Relaxed structures from a DFT study of C on Si's site near the interface of SiO2 on the polar faces of 4H-SiC

They can include metastable forms and reference structures, such as a clean host or a free molecule. Learned potentials proposed many of the starting structures, and made any amorphous part.

A periodic cell (C92H8O63Si119, charge +2), relaxed in r2SCAN:
282
Lattice="11.0972 0 0 -0.4268 11.089 0 -0.8096 0.6209 25.9901" pbc="T T T"
C 4.058 4.638 0.502
C 4.927 1.639 0.646
C 3.165 7.627 0.613
C 7.96 1.042 0.729
C 0.968 5.302 0.719
C 6.156 6.865 0.692
C 8.275 9.029 0.696
C 10.849 0.114 0.756
C 1.884 2.385 0.756
C 10.012 3.052 0.78
C 7.031 3.892 0.771
C 9.183 6.067 0.806
C 0.181 8.291 0.797
C 5.3 9.819 0.778
C 2.315 10.563 0.752
Si 3.623 2.903 1.228
Si 2.752 5.858 1.16
Si 6.592 2.177 1.338
Si 5.735 5.133 1.283
Si 7.85 7.325 1.342
Si 4.873 8.088 1.319
Si 1.894 8.822 1.331
Si 7.031 10.324 1.259
Si 1.456 0.664 1.37
Si 0.602 3.581 1.375
Si 8.736 4.318 1.38
Si -0.226 6.59 1.428
Si 9.981 9.503 1.367
Si 4.03 11.047 1.353
Si 9.632 1.367 1.487
C 2.751 5.846 3.123
C 6.596 2.153 3.232
C 3.62 2.902 3.163
C 5.73 5.113 3.191
C 7.877 7.32 3.23
C 4.878 8.074 3.21
C 1.906 8.808 3.227
C 7.035 10.314 3.187
C 4.035 11.039 3.238
C 1.468 0.671 3.257
C 9.603 1.391 3.328
C 0.62 3.612 3.261
C 8.737 4.358 3.26
C -0.22 6.574 3.286
C 10.002 9.524 3.256
Si 3.184 1.183 3.847
Si 5.31 3.389 3.833
Si 2.341 4.13 3.814
Si 7.439 5.596 3.844
Si 4.449 6.343 3.813
Si 1.5 7.076 3.842
Si 6.592 8.574 3.823
Si 6.172 0.432 3.85
Si 0.211 1.899 3.914
Si 8.299 2.635 3.881
Si 10.446 4.846 3.883
Si 9.583 7.808 3.879
Si 3.607 9.31 3.853
Si 0.621 10.029 3.871
Si 8.728 10.754 3.889
C 5.317 3.383 5.744
C 2.346 4.13 5.738
C 7.446 5.598 5.746
C 4.458 6.346 5.726
C 1.499 7.078 5.748
C 6.594 8.568 5.733
C 6.173 0.421 5.752
C 3.186 1.178 5.758
C 0.203 1.901 5.798
C 8.3 2.634 5.773
C 10.447 4.853 5.772
C 9.59 7.81 5.77
C 3.611 9.308 5.757
C 0.626 10.033 5.776
C 8.729 10.758 5.78
Si 7.869 7.331 6.35
Si 1.485 0.673 6.397
Si 9.582 1.399 6.383
Si 6.589 2.14 6.372
Si 3.616 2.897 6.38
Si 0.643 3.633 6.378
Si 8.731 4.364 6.362
Si 5.733 5.112 6.351
Si 2.768 5.849 6.377
Si -0.21 6.583 6.362
Si 4.888 8.07 6.356
Si 1.913 8.802 6.383
Si 10.017 9.535 6.391
Si 7.02 10.282 6.382
Si 4.038 11.032 6.377
C 5.734 5.114 8.248
C 7.87 7.336 8.241
C 1.483 0.676 8.298
C 9.58 1.394 8.272
C 6.589 2.13 8.271
C 3.619 2.894 8.291
C 0.651 3.635 8.273
C 8.737 4.358 8.258
C 2.771 5.852 8.29
C -0.198 6.587 8.254
C 4.894 8.071 8.261
C 1.917 8.803 8.288
C 10.019 9.539 8.289
C 7.02 10.284 8.286
C 4.037 11.031 8.284
Si 6.996 3.861 8.838
Si 9.176 6.117 8.805
Si 7.877 0.916 8.919
Si 4.887 1.66 8.934
Si 1.919 2.405 8.925
Si 10.046 3.111 8.852
Si 4.041 4.615 8.919
Si 1.07 5.352 8.915
Si 6.165 6.836 8.871
Si 3.203 7.576 8.919
Si 0.21 8.307 8.902
Si 8.304 9.054 8.891
Si 5.309 9.795 8.897
Si 2.337 10.531 8.911
Si -0.656 11.269 8.909
C 10.064 3.088 10.736
C 6.995 3.854 10.705
C 9.199 6.104 10.67
C 1.92 2.413 10.84
C 4.054 4.62 10.84
C 1.085 5.349 10.84
C 6.168 6.838 10.783
C 0.209 8.297 10.808
C 8.299 9.047 10.807
C 5.302 9.807 10.804
C 2.332 10.535 10.809
C -0.662 11.271 10.812
C 7.878 0.909 10.861
C 4.887 1.664 10.878
C 3.224 7.588 10.851
Si 8.737 4.359 11.096
Si 7.884 7.295 11.327
Si 1.478 0.682 11.415
Si 5.781 5.102 11.397
Si -0.222 6.559 11.406
Si 1.916 8.814 11.426
Si 10.023 9.539 11.401
Si 6.992 10.258 11.425
Si 9.593 1.411 11.463
Si 6.609 2.164 11.462
Si 3.611 2.914 11.51
Si 0.628 3.626 11.469
Si 2.801 5.864 11.48
Si 4.94 8.106 11.456
Si 4.018 11.019 11.472
C 8.818 4.278 12.828
C 8.14 7.006 13.134
C 1.476 0.681 13.275
C 5.849 5.093 13.289
C -0.225 6.512 13.32
C 1.908 8.814 13.308
C 10.015 9.541 13.289
C 9.577 1.411 13.449
C 6.63 2.177 13.415
C 0.601 3.622 13.425
C 2.867 5.914 13.4
C 6.928 10.16 13.36
C 4.007 11.014 13.408
C 3.597 2.94 13.484
C 5.118 8.199 13.453
Si 7.653 5.37 13.836
Si 9.638 7.791 13.846
Si 8.375 2.839 13.917
Si 10.247 4.775 13.876
Si 1.476 7.096 13.933
Si 0.629 10.059 13.911
Si 8.701 10.737 13.945
Si 6.113 0.466 14.01
Si 3.148 1.175 13.981
Si 0.233 1.867 14.016
Si 5.349 3.43 14.004
Si 4.667 6.376 13.991
C 6.354 8.925 13.989
Si 2.285 4.226 14.076
Si 3.558 9.283 14.075
C 8.746 4.374 15.154
O 6.799 8.568 15.189
H 1.263 7.197 15.371
O 9.347 7.88 15.45
O 2.953 1.03 15.606
O 5.53 3.66 15.626
O 4.873 6.212 15.605
O 0.659 10.222 15.554
O 8.613 10.478 15.568
O 5.624 11.46 15.614
O 0.427 1.667 15.67
O 1.983 4.511 15.676
O 3.348 8.95 15.67
Si 8.298 8.962 16.027
H 8.699 4.434 16.239
Si 1.527 0.558 16.253
Si 5.201 4.94 16.578
Si 2.382 5.152 17.129
O 2.415 6.77 17.097
Si 3.069 8.256 17.147
Si 6.195 0.7 17.195
H 10.418 1.813 17.174
O 7.428 1.731 17.319
O 3.869 4.598 17.415
O 8.365 8.815 17.584
O 6.274 5.301 17.716
O 1.647 0.444 17.844
O 4.853 1.416 17.756
O 4.532 8.142 17.803
O 6.029 10.346 17.902
O 9.982 1.494 17.973
O 2.103 9.15 18.078
O 1.485 4.589 18.343
Si 8.572 2.127 18.402
O 8.687 3.752 18.503
O 8.864 6.451 18.695
Si 5.507 9.034 18.724
Si 8.254 7.93 18.944
Si 1.457 10.353 18.966
Si 4.531 2.194 19.153
O 6.663 8.016 19.216
O 2.977 2.606 19.259
Si 5.871 5.011 19.312
O 5.488 3.449 19.384
Si 8.677 5.041 19.496
O 0.021 10.03 19.604
Si 1.869 3.699 19.668
O 8.108 1.434 19.784
H 4.807 5.883 19.795
O 4.722 9.539 20.012
O 0.52 2.978 20.197
O 7.219 5.174 20.19
O 9.018 8.628 20.154
O 2.434 10.708 20.222
O 4.936 1.153 20.308
O 9.809 4.853 20.619
Si 3.99 10.778 20.724
Si 10.055 9.695 20.776
O 2.429 4.641 20.887
Si 8.639 1.159 21.286
Si -0.524 3.588 21.296
O 9.22 10.977 21.297
O 9.5 2.469 21.715
O 1.041 6.691 21.74
O -0.273 9.001 22.016
O 7.328 0.926 22.221
Si 1.64 5.246 22.18
O 4.486 10.677 22.258
O 0.398 4.213 22.495
Si 0.18 7.638 22.734
Si 5.607 11.526 23.089
O 9.956 6.795 23.192
O 2.515 5.522 23.514
O 5.22 1.581 23.851
O 1.129 7.944 24.017
O 8.828 4.465 24.098
O 4.095 3.707 24.219
O 9.766 2.036 24.31
O 5.076 5.991 24.308
O 3.931 8.183 24.259
O 6.679 8.245 24.273
O 2.394 10.126 24.332
O 8.703 10.38 24.326
O 6.149 10.65 24.319
O -0.004 11.232 24.327
O 2.611 1.593 24.365
Si 9.586 5.881 24.463
Si 3.671 5.184 24.601
Si 2.435 8.566 24.747
Si 4.063 2.214 24.751
Si 5.318 7.516 24.809
Si 7.314 9.67 24.83
Si 1.496 11.323 24.896
Si 9.63 11.628 24.877
Si 8.798 3.124 25.038
O 7.449 2.138 25.325
O -0.096 5.679 25.282
O 8.55 6.772 25.353
H 0.993 3.019 25.65
H 6.253 4.501 25.666
H -0.649 8.864 25.691
H 4.457 10.452 25.676

A periodic cell (C92H8O63Si119, charge +2), relaxed in r2SCAN:
282
Lattice="11.0972 0 0 -0.4268 11.089 0 -0.8096 0.6209 25.9901" pbc="T T T"
C 4.06 4.633 0.499
C 4.93 1.634 0.644
C 3.169 7.622 0.612
C 7.964 1.038 0.723
C 0.969 5.295 0.712
C 6.161 6.86 0.69
C 8.28 9.024 0.694
C 2.319 10.559 0.749
C 10.853 0.109 0.753
C 1.887 2.381 0.752
C 10.015 3.047 0.776
C 7.033 3.886 0.768
C 9.189 6.06 0.798
C 0.187 8.287 0.793
C 5.304 9.814 0.775
Si 3.625 2.899 1.227
Si 2.756 5.856 1.161
Si 6.593 2.173 1.337
Si 5.737 5.129 1.283
Si 7.852 7.325 1.343
Si 4.876 8.084 1.319
Si 1.899 8.819 1.331
Si 7.033 10.319 1.258
Si 1.46 0.659 1.369
Si 0.603 3.575 1.376
Si 8.738 4.312 1.38
Si -0.222 6.592 1.43
Si 9.984 9.5 1.367
Si 4.032 11.043 1.352
Si 9.635 1.362 1.486
C 2.752 5.842 3.12
C 6.599 2.148 3.228
C 3.622 2.897 3.159
C 5.732 5.109 3.188
C 7.882 7.316 3.227
C 4.881 8.069 3.208
C 1.909 8.803 3.225
C 7.039 10.31 3.183
C 4.038 11.034 3.236
C 1.472 0.667 3.254
C 9.607 1.387 3.325
C 0.622 3.608 3.258
C 8.74 4.355 3.256
C -0.217 6.57 3.283
C 10.006 9.519 3.253
Si 3.188 1.178 3.849
Si 5.312 3.385 3.832
Si 2.344 4.126 3.815
Si 7.441 5.592 3.846
Si 4.451 6.34 3.814
Si 1.502 7.074 3.846
Si 6.594 8.571 3.825
Si 6.174 0.427 3.851
Si 0.215 1.895 3.913
Si 8.302 2.632 3.882
Si 10.448 4.843 3.886
Si 9.586 7.806 3.882
Si 3.61 9.307 3.856
Si 0.624 10.026 3.873
Si 8.731 10.75 3.889
C 6.176 0.416 5.749
C 5.317 3.379 5.738
C 2.349 4.127 5.734
C 7.447 5.595 5.743
C 4.458 6.342 5.724
C 1.498 7.074 5.749
C 6.596 8.564 5.73
C 3.19 1.172 5.757
C 0.209 1.898 5.793
C 8.303 2.633 5.769
C 10.449 4.851 5.77
C 9.592 7.807 5.769
C 3.613 9.303 5.756
C 0.63 10.029 5.774
C 8.732 10.755 5.775
Si 1.49 0.669 6.399
Si 9.589 1.396 6.376
Si 6.592 2.137 6.367
Si 3.618 2.892 6.381
Si 0.647 3.63 6.378
Si 8.734 4.363 6.369
Si 5.734 5.107 6.351
Si 2.769 5.845 6.38
Si -0.21 6.579 6.372
Si 7.872 7.326 6.353
Si 4.89 8.066 6.359
Si 1.916 8.797 6.388
Si 10.02 9.532 6.393
Si 7.023 10.277 6.383
Si 4.043 11.026 6.382
C 5.731 5.109 8.24
C 7.869 7.335 8.236
C 1.489 0.673 8.297
C 9.59 1.398 8.257
C 6.585 2.132 8.258
C 3.62 2.887 8.288
C 0.653 3.634 8.265
C 8.738 4.364 8.257
C 2.768 5.848 8.289
C -0.207 6.587 8.26
C 4.896 8.066 8.26
C 1.919 8.799 8.29
C 10.023 9.538 8.287
C 7.024 10.283 8.286
C 4.043 11.023 8.287
Si 7.001 3.861 8.835
Si 9.167 6.122 8.834
Si 7.887 0.927 8.891
Si 4.889 1.654 8.937
Si 1.917 2.405 8.926
Si 10.049 3.115 8.852
Si 4.039 4.609 8.917
Si 1.062 5.353 8.916
Si 6.17 6.827 8.867
Si 3.205 7.57 8.923
Si 0.212 8.306 8.909
Si 8.309 9.047 8.892
Si 5.314 9.785 8.906
Si 2.341 10.526 8.918
Si -0.653 11.27 8.908
C 10.06 3.113 10.722
C 6.991 3.852 10.693
C 9.156 6.139 10.702
C 7.896 0.962 10.813
C 1.913 2.414 10.841
C 4.04 4.609 10.834
C 1.06 5.358 10.836
C 6.169 6.814 10.763
C 0.213 8.306 10.812
C 8.306 9.048 10.803
C 5.32 9.783 10.822
C 2.34 10.529 10.815
C -0.66 11.281 10.81
C 4.889 1.651 10.878
C 3.227 7.576 10.853
Si 8.734 4.363 11.112
Si 1.483 0.68 11.419
Si 5.769 5.083 11.387
Si -0.254 6.575 11.407
Si 7.846 7.309 11.376
Si 1.926 8.807 11.441
Si 10.027 9.551 11.406
Si 7.024 10.291 11.383
Si 9.606 1.443 11.457
Si 6.606 2.173 11.457
Si 3.604 2.9 11.51
Si 0.616 3.634 11.466
Si 2.777 5.853 11.467
Si 4.958 8.051 11.459
Si 4.034 10.997 11.484
C 8.743 4.36 12.842
C 7.082 10.578 13.196
C 1.486 0.676 13.279
C 5.816 5.06 13.278
C -0.316 6.555 13.314
C 7.754 7.332 13.317
C 1.946 8.796 13.324
C 10.027 9.556 13.291
C 9.611 1.483 13.448
C 6.63 2.2 13.398
C 0.574 3.647 13.423
C 2.798 5.884 13.384
C 4.04 10.972 13.414
C 3.584 2.917 13.482
C 5.165 8.038 13.451
Si 7.612 5.392 13.836
Si 8.364 2.888 13.911
Si 10.2 4.806 13.876
Si 1.419 7.093 13.925
Si 9.549 7.825 13.851
Si 0.654 10.044 13.915
Si 8.756 10.799 13.933
Si 6.147 0.457 14
Si 3.167 1.138 13.982
Si 0.257 1.891 14.017
Si 5.332 3.405 14.001
Si 4.574 6.264 13.959
C 6.604 8.052 13.982
Si 2.254 4.205 14.073
Si 3.648 9.213 14.1
C 8.716 4.409 15.179
O 6.804 8.491 15.22
H 1.236 7.16 15.369
O 9.408 7.88 15.476
O 8.563 10.44 15.534
O 6.056 0.384 15.604
O 2.971 1.006 15.608
O 5.509 3.628 15.624
O 4.814 6.16 15.578
O 0.661 10.217 15.558
O 0.451 1.673 15.67
O 1.98 4.488 15.677
O 3.369 8.921 15.691
Si 8.311 8.923 16.031
Si 1.54 0.55 16.252
H 8.686 4.446 16.265
Si 5.177 4.909 16.57
Si 2.371 5.13 17.13
O 2.404 6.747 17.104
Si 6.194 0.685 17.185
H 10.429 1.821 17.175
Si 3.072 8.228 17.158
O 7.425 1.717 17.327
O 3.856 4.571 17.425
O 8.383 8.821 17.593
O 6.258 5.293 17.696
O 1.657 0.434 17.845
O 4.854 1.395 17.762
O 4.528 8.102 17.83
O 6.022 10.322 17.88
O 9.985 1.488 17.964
O 2.106 9.131 18.084
O 1.473 4.566 18.345
Si 8.575 2.116 18.399
O 8.69 3.741 18.504
O 8.871 6.444 18.693
Si 5.511 9.017 18.719
Si 8.265 7.925 18.945
Si 1.464 10.341 18.963
Si 4.534 2.182 19.153
O 6.675 8.007 19.214
O 2.978 2.589 19.267
Si 5.865 5.004 19.296
O 5.489 3.44 19.376
Si 8.676 5.033 19.49
O 0.028 10.025 19.605
Si 1.867 3.681 19.668
O 8.119 1.421 19.784
H 4.803 5.874 19.784
O 4.741 9.538 20.012
O 0.518 2.964 20.205
O 7.214 5.171 20.174
O 9.028 8.615 20.163
O 2.443 10.694 20.22
O 4.939 1.151 20.318
O 9.802 4.844 20.622
Si 3.998 10.77 20.72
Si 10.063 9.689 20.775
O 2.426 4.627 20.887
Si 8.644 1.149 21.285
Si -0.528 3.58 21.297
O 9.227 10.967 21.303
O 9.499 2.461 21.723
O 1.047 6.685 21.739
O -0.262 8.999 22.019
O 7.332 0.916 22.221
Si 1.639 5.236 22.177
O 4.487 10.666 22.259
O 0.392 4.21 22.497
Si 0.188 7.634 22.729
Si 5.609 11.516 23.084
O 9.961 6.792 23.188
O 2.515 5.51 23.513
O 5.225 1.57 23.853
O 1.135 7.936 24.017
O 8.83 4.46 24.097
O 4.105 3.701 24.219
O 9.77 2.03 24.31
O 5.079 5.986 24.306
O 3.937 8.179 24.259
O 6.687 8.235 24.274
O 2.397 10.121 24.33
O 8.708 10.373 24.325
O 6.152 10.64 24.317
O 0 11.226 24.324
O 2.614 1.589 24.364
Si 9.589 5.876 24.455
Si 3.674 5.177 24.596
Si 4.068 2.208 24.747
Si 2.439 8.561 24.743
Si 5.322 7.51 24.805
Si 7.319 9.664 24.826
Si 1.5 11.319 24.892
Si 9.635 11.621 24.873
Si 8.801 3.118 25.034
O 7.451 2.131 25.322
O -0.095 5.683 25.282
O 8.558 6.767 25.353
H 0.996 3.014 25.647
H 6.256 4.493 25.662
H -0.642 8.859 25.688
H 4.46 10.446 25.672

A periodic cell (C92H8O63Si119), relaxed in r2SCAN:
282
Lattice="11.0972 0 0 -0.4268 11.089 0 -0.8096 0.6209 25.9901" pbc="T T T"
C 4.059 4.62 0.496
C 4.933 1.615 0.621
C 3.168 7.62 0.634
C 7.948 1.038 0.727
C 1.874 2.374 0.749
C 0.962 5.293 0.719
C 6.15 6.855 0.701
C 8.265 9.024 0.694
C 2.307 10.553 0.748
C 10.84 0.105 0.759
C 9.998 3.046 0.778
C 7.022 3.883 0.779
C 9.174 6.06 0.809
C 0.172 8.282 0.798
C 5.295 9.805 0.773
Si 3.621 2.882 1.209
Si 2.747 5.843 1.154
Si 6.582 2.166 1.339
Si 5.728 5.123 1.29
Si 7.844 7.317 1.342
Si 4.87 8.077 1.329
Si 1.886 8.811 1.333
Si 7.022 10.316 1.256
Si 4.024 11.034 1.345
Si 1.447 0.653 1.367
Si 0.592 3.571 1.371
Si 8.726 4.311 1.384
Si -0.236 6.578 1.426
Si 9.97 9.494 1.367
Si 9.621 1.359 1.483
C 2.732 5.834 3.119
C 6.575 2.145 3.231
C 3.602 2.888 3.15
C 5.709 5.104 3.194
C 7.859 7.313 3.23
C 4.861 8.066 3.215
C 1.885 8.799 3.227
C 7.016 10.306 3.184
C 4.016 11.029 3.231
C 1.448 0.662 3.254
C 9.581 1.382 3.324
C 0.599 3.601 3.257
C 8.717 4.351 3.261
C -0.24 6.565 3.284
C 9.981 9.515 3.254
Si 6.15 0.423 3.849
Si 3.164 1.172 3.844
Si 5.288 3.378 3.833
Si 2.32 4.117 3.81
Si 7.418 5.588 3.847
Si 4.427 6.333 3.815
Si 1.477 7.065 3.843
Si 6.573 8.566 3.826
Si 0.189 1.889 3.914
Si 8.278 2.627 3.883
Si 10.426 4.838 3.887
Si 9.564 7.798 3.881
Si 3.586 9.301 3.854
Si 0.599 10.021 3.871
Si 8.706 10.746 3.889
C 6.141 0.411 5.747
C 5.283 3.372 5.74
C 2.313 4.119 5.732
C 7.414 5.59 5.744
C 4.423 6.336 5.724
C 1.464 7.069 5.747
C 6.563 8.56 5.731
C 3.154 1.168 5.754
C 0.171 1.894 5.796
C 8.27 2.627 5.771
C 10.415 4.846 5.772
C 9.559 7.803 5.769
C 3.578 9.299 5.753
C 0.595 10.026 5.772
C 8.698 10.752 5.776
Si 1.451 0.666 6.401
Si 9.55 1.392 6.388
Si 6.557 2.131 6.372
Si 3.581 2.887 6.381
Si 0.609 3.625 6.386
Si 8.7 4.357 6.374
Si 5.698 5.102 6.351
Si 2.73 5.838 6.379
Si -0.246 6.574 6.375
Si 7.838 7.322 6.353
Si 4.854 8.061 6.356
Si 1.877 8.794 6.385
Si 9.985 9.529 6.394
Si 6.987 10.274 6.383
Si 4.005 11.023 6.378
C 5.687 5.102 8.238
C 7.828 7.331 8.233
C 1.441 0.67 8.298
C 9.54 1.391 8.271
C 6.547 2.12 8.263
C 3.573 2.883 8.286
C 0.604 3.629 8.274
C 8.696 4.358 8.26
C 2.717 5.839 8.285
C -0.252 6.582 8.261
C 4.848 8.06 8.255
C 1.869 8.796 8.283
C 9.98 9.536 8.283
C 6.98 10.276 8.279
C 3.995 11.021 8.278
Si 6.956 3.852 8.837
Si 9.121 6.116 8.838
Si 7.837 0.909 8.919
Si 4.843 1.651 8.935
Si 1.869 2.402 8.934
Si 9.999 3.106 8.872
Si 3.99 4.606 8.917
Si 1.01 5.349 8.932
Si 6.126 6.822 8.861
Si 3.149 7.564 8.91
Si 0.16 8.302 8.913
Si 8.266 9.046 8.887
Si 5.269 9.786 8.896
Si 2.293 10.524 8.917
Si -0.702 11.266 8.92
C 9.995 3.095 10.744
C 6.94 3.839 10.688
C 9.105 6.132 10.703
C 1.856 2.415 10.845
C 3.984 4.611 10.827
C 6.118 6.819 10.755
C 3.15 7.569 10.828
C 0.15 8.302 10.812
C 8.261 9.047 10.785
C 5.264 9.784 10.8
C 2.284 10.527 10.807
C -0.714 11.274 10.819
C 7.832 0.903 10.853
C 4.833 1.651 10.864
C 0.995 5.355 10.857
Si 8.676 4.359 11.128
Si 1.427 0.679 11.426
Si 5.72 5.079 11.377
Si -0.319 6.58 11.443
Si 7.81 7.323 11.35
Si 4.869 8.058 11.394
Si 1.857 8.805 11.434
Si 9.975 9.546 11.427
Si 6.971 10.247 11.41
Si 9.537 1.417 11.492
Si 6.557 2.154 11.457
Si 3.551 2.902 11.509
Si 0.55 3.627 11.493
Si 2.718 5.85 11.482
Si 3.977 11.002 11.473
C 8.661 4.384 12.853
C 5.756 5.053 13.246
C 1.428 0.68 13.28
C 7.649 7.464 13.316
C 1.872 8.799 13.304
C 9.979 9.562 13.309
C 6.577 2.134 13.374
C 2.752 5.901 13.393
C -0.411 6.582 13.354
C 5.085 8.102 13.375
C 6.91 10.024 13.362
C 3.975 10.984 13.392
C 9.497 1.423 13.48
C 3.532 2.921 13.467
C 0.5 3.639 13.452
C 6.547 8.521 13.48
Si 7.521 5.477 13.821
Si 8.28 2.894 13.912
Si 10.115 4.824 13.897
Si 4.58 6.314 13.934
Si 1.353 7.103 13.942
Si 9.435 7.883 13.92
Si 0.599 10.047 13.916
Si 6.11 0.37 13.982
Si 3.116 1.15 13.973
Si 0.169 1.861 14.035
Si 5.301 3.385 13.966
Si 3.583 9.229 14.027
Si 8.653 10.695 14.005
Si 2.211 4.21 14.079
C 8.623 4.447 15.176
H 1.199 7.18 15.391
O 4.854 6.169 15.543
O 9.223 7.932 15.521
O 6.063 0.493 15.58
O 2.945 1.01 15.597
O 5.509 3.627 15.576
O 3.373 8.903 15.612
O 0.654 10.202 15.555
O 8.6 10.476 15.62
O 0.423 1.64 15.681
O 1.995 4.473 15.692
Si 1.533 0.526 16.261
H 8.585 4.494 16.261
Si 8.396 9.04 16.429
Si 5.231 4.916 16.529
O 6.864 8.668 16.653
Si 6.296 0.893 17.134
H 10.44 1.724 17.096
Si 2.44 5.133 17.125
O 2.501 6.742 17.069
Si 3.192 8.224 17.116
O 7.514 1.962 17.248
O 3.925 4.574 17.408
O 6.348 5.244 17.634
O 4.951 1.628 17.689
O 4.663 8.139 17.703
O 9.187 9.017 17.841
O 1.271 11.487 17.847
O 10.043 1.482 17.943
O 6.238 10.653 17.917
O 2.16 9.092 18.008
Si 5.949 9.036 18.241
Si 8.673 2.199 18.362
O 1.56 4.572 18.356
O 8.892 3.809 18.486
O 9.159 6.485 18.701
Si 1.613 10.299 18.946
Si 8.644 8.007 19.001
O 7.045 8.129 19.095
Si 4.651 2.248 19.163
O 3.078 2.603 19.332
Si 5.987 5.077 19.254
O 5.531 3.548 19.489
Si 8.843 5.097 19.47
Si 1.956 3.695 19.683
H 4.974 6.029 19.697
O 5.09 9.516 19.677
O 0.24 10.027 19.745
O 8.206 1.527 19.76
O 7.358 5.249 20.093
O 2.721 10.619 20.081
O 5.134 1.129 20.206
O 0.607 2.973 20.219
O 9.295 8.485 20.392
Si 4.327 10.652 20.459
O 9.891 4.854 20.671
O 2.477 4.676 20.894
Si -0.868 9.702 20.871
Si 8.726 1.167 21.244
Si -0.444 3.578 21.308
O 9.302 10.977 21.255
O 9.603 2.447 21.739
O 1.073 6.71 21.785
O 4.725 10.543 22.051
O 7.428 0.945 22.208
Si 1.681 5.256 22.186
O -0.124 9.1 22.191
O 0.466 4.204 22.522
Si 0.222 7.652 22.79
Si 5.668 11.477 22.978
O 9.975 6.818 23.211
O 2.566 5.499 23.521
O 5.165 1.481 23.721
O 8.819 4.467 24.093
O 1.155 7.866 24.106
O 4.176 3.681 24.225
O 9.737 2.03 24.326
O 5.103 5.984 24.32
O 3.942 8.181 24.278
O 6.681 8.242 24.285
O 2.377 10.107 24.328
O 8.72 10.361 24.337
O 6.176 10.664 24.282
O -0.007 11.258 24.328
O 2.613 1.589 24.363
Si 9.586 5.882 24.46
Si 3.711 5.152 24.603
Si 4.098 2.167 24.7
Si 5.325 7.51 24.819
Si 2.448 8.555 24.775
Si 7.313 9.672 24.822
Si 1.494 11.319 24.889
Si 9.623 11.626 24.881
Si 8.77 3.128 25.034
O 7.402 2.162 25.318
O -0.107 5.64 25.286
O 8.548 6.765 25.353
H 0.977 3.004 25.644
H 6.243 4.493 25.675
H -0.659 8.856 25.693
H 4.458 10.436 25.669
